Relaxed structures from a DFT study of interstitial H next to interstitial O in Si (Fd-3m)

They can include metastable forms, forms that only their symmetry keeps from distorting, and reference structures, such as a clean host or a free molecule. Many lattices were held, and may come from another functional. Learned potentials proposed many of the starting structures, and made any amorphous part.

A supercell with the defect (1 H, 1 O and 216 Si atoms, charge +1), relaxed in r2SCAN:
218
Lattice="16.3327 0 0 0 0 16.3327 0 -16.3327 0" pbc="T T T"
Si 0.682 -15.651 0.687
Si 6.135 -15.651 0.694
Si 11.564 -15.652 0.69
Si 3.4 -12.928 0.68
Si 8.846 -12.929 0.684
Si 14.289 -12.926 0.69
Si 0.683 -10.21 0.68
Si 6.124 -10.209 0.68
Si 11.567 -10.208 0.685
Si 3.408 -7.495 0.67
Si 8.847 -7.486 0.68
Si 14.288 -7.496 0.693
Si 0.684 -4.773 0.687
Si 6.133 -4.769 0.671
Si 11.566 -4.762 0.681
Si 3.411 -2.045 0.687
Si 8.847 -2.044 0.681
Si 14.289 -2.044 0.687
Si 4.761 -14.289 2.039
Si 10.207 -14.288 2.047
Si 15.652 -14.29 2.045
Si 2.041 -11.57 2.042
Si 7.484 -11.568 2.041
Si 12.928 -11.568 2.048
Si 15.651 -8.868 2.035
Si 4.765 -8.849 2.04
Si 10.207 -8.845 2.042
Si 2.05 -6.141 2.032
Si 7.489 -6.125 2.04
Si 12.928 -6.122 2.04
Si 4.781 -3.409 2.032
Si 10.209 -3.401 2.043
Si 15.654 -3.407 2.04
Si 2.047 -0.682 2.04
Si 7.507 -0.679 2.038
Si 12.929 -0.68 2.045
Si 3.405 -15.653 3.4
Si 8.851 -15.65 3.409
Si 14.293 -15.654 3.404
Si 0.681 -12.932 3.405
Si 6.121 -12.93 3.399
Si 11.568 -12.93 3.408
Si 3.404 -10.212 3.401
Si 8.846 -10.208 3.401
Si 14.288 -10.212 3.409
Si 0.688 -7.519 3.377
Si 6.129 -7.49 3.399
Si 11.568 -7.483 3.401
Si 3.422 -4.783 3.38
Si 8.851 -4.765 3.401
Si 14.291 -4.766 3.401
Si 0.689 -2.05 3.395
Si 6.156 -2.048 3.378
Si 11.57 -2.041 3.406
Si 15.651 -6.171 4.715
Si 2.063 -3.423 4.728
Si 4.809 -0.679 4.716
Si 2.041 -14.292 4.766
Si 7.481 -14.289 4.759
Si 12.933 -14.294 4.765
Si 4.763 -11.571 4.762
Si 10.207 -11.567 4.763
Si 15.655 -11.569 4.767
Si 2.045 -8.856 4.761
Si 7.488 -8.848 4.762
Si 12.928 -8.842 4.76
Si 4.772 -6.132 4.76
Si 10.211 -6.123 4.763
Si 7.495 -3.404 4.762
Si 12.932 -3.4 4.766
Si 10.209 -0.682 4.768
Si 15.66 -0.688 4.753
Si 0.716 -4.849 6.037
Si 3.485 -2.075 6.039
Si 0.698 -15.685 6.121
Si 6.127 -15.654 6.121
Si 11.568 -15.647 6.129
Si 3.403 -12.934 6.126
Si 8.836 -12.926 6.115
Si 14.286 -12.929 6.129
Si 0.682 -10.211 6.128
Si 6.125 -10.211 6.121
Si 11.565 -10.199 6.116
Si 3.415 -7.501 6.118
Si 8.85 -7.486 6.121
Si 14.292 -7.488 6.121
Si 6.14 -4.776 6.118
Si 11.573 -4.764 6.127
Si 14.324 -2.058 6.122
Si 8.85 -2.043 6.129
Si 15.686 -3.524 7.373
Si 2.162 -0.713 7.376
Si 4.765 -14.293 7.485
Si 10.189 -14.282 7.481
Si 15.694 -14.278 7.483
Si 2.046 -11.57 7.488
Si 7.482 -11.567 7.484
Si 12.922 -11.551 7.482
Si 4.769 -8.853 7.484
Si 10.207 -8.842 7.484
Si 15.653 -8.847 7.483
Si 2.054 -6.146 7.472
Si 7.493 -6.129 7.484
Si 12.933 -6.124 7.486
Si 4.786 -3.414 7.472
Si 10.21 -3.406 7.488
Si 7.486 -0.68 7.484
Si 12.917 -0.72 7.484
Si 0.849 -2.212 8.576
Si 14.018 -15.377 8.701
Si 3.411 -15.677 8.835
Si 8.838 -15.647 8.847
Si 6.123 -12.93 8.845
Si 11.46 -12.823 8.821
Si 3.404 -10.209 8.849
Si 8.808 -10.17 8.841
Si 14.286 -10.2 8.847
Si 0.684 -7.49 8.843
Si 6.115 -7.476 8.842
Si 11.568 -7.484 8.846
Si 3.412 -4.774 8.828
Si 8.848 -4.766 8.85
Si 14.316 -4.771 8.836
Si 6.128 -2.045 8.843
Si 0.683 -12.915 8.869
Si 11.554 -2.044 8.871
O 16.092 -1.135 9.207
H 14.523 -15.921 10.141
Si 2.05 -14.302 10.195
Si 7.481 -14.286 10.209
Si 12.769 -14.13 10.22
Si 4.764 -11.569 10.208
Si 15.645 -11.553 10.212
Si 10.143 -11.504 10.222
Si 2.043 -8.847 10.207
Si 7.463 -8.823 10.21
Si 12.926 -8.842 10.209
Si 4.762 -6.122 10.204
Si 10.209 -6.125 10.209
Si 15.656 -6.133 10.208
Si 2.055 -3.416 10.196
Si 7.486 -3.404 10.207
Si 12.942 -3.409 10.197
Si 4.772 -0.684 10.208
Si 10.192 -0.672 10.213
Si 15.594 -0.629 10.654
Si 6.126 -15.652 11.571
Si 11.541 -15.636 11.57
Si 3.405 -12.937 11.567
Si 8.83 -12.919 11.574
Si 14.273 -12.902 11.569
Si 0.681 -10.203 11.572
Si 6.12 -10.204 11.57
Si 11.557 -10.191 11.574
Si 3.4 -7.483 11.567
Si 8.843 -7.481 11.57
Si 14.291 -7.487 11.571
Si 0.678 -4.766 11.563
Si 6.122 -4.762 11.567
Si 11.575 -4.766 11.569
Si 3.404 -2.039 11.563
Si 8.842 -2.043 11.573
Si 0.759 -15.566 11.716
Si 14.203 -2.122 11.722
Si 4.766 -14.293 12.933
Si 10.191 -14.277 12.94
Si 2.04 -11.571 12.926
Si 7.477 -11.561 12.937
Si 12.917 -11.551 12.94
Si 4.76 -8.844 12.928
Si 10.201 -8.837 12.937
Si 15.651 -8.845 12.933
Si 2.041 -6.122 12.93
Si 7.483 -6.121 12.929
Si 12.932 -6.128 12.933
Si 4.761 -3.401 12.929
Si 10.21 -3.401 12.926
Si 7.485 -0.679 12.933
Si 15.62 -14.247 12.979
Si 15.67 -3.443 12.986
Si 2.082 -0.697 12.985
Si 12.882 -0.651 12.983
Si 3.429 -15.649 14.322
Si 8.838 -15.649 14.298
Si 14.281 -15.644 14.323
Si 0.675 -12.902 14.313
Si 6.12 -12.927 14.295
Si 11.564 -12.925 14.297
Si 3.402 -10.21 14.287
Si 8.844 -10.205 14.295
Si 14.287 -10.199 14.298
Si 0.68 -7.486 14.292
Si 6.125 -7.487 14.288
Si 11.565 -7.482 14.296
Si 3.403 -4.764 14.291
Si 8.848 -4.763 14.287
Si 14.287 -4.791 14.323
Si 0.685 -2.047 14.322
Si 6.124 -2.042 14.292
Si 11.538 -2.038 14.317
Si 2.042 -8.851 15.647
Si 4.767 -6.127 15.647
Si 7.49 -3.402 15.647
Si 2.038 -14.289 15.654
Si 7.482 -14.286 15.657
Si 12.919 -14.28 15.67
Si 4.76 -11.567 15.652
Si 10.204 -11.565 15.657
Si 15.644 -11.556 15.665
Si 7.484 -8.845 15.653
Si 12.925 -8.843 15.657
Si 10.206 -6.121 15.653
Si 15.655 -6.143 15.671
Si 2.051 -3.411 15.666
Si 12.927 -3.399 15.656
Si 4.783 -0.683 15.672
Si 10.193 -0.673 15.667
Si 15.651 -0.679 15.666
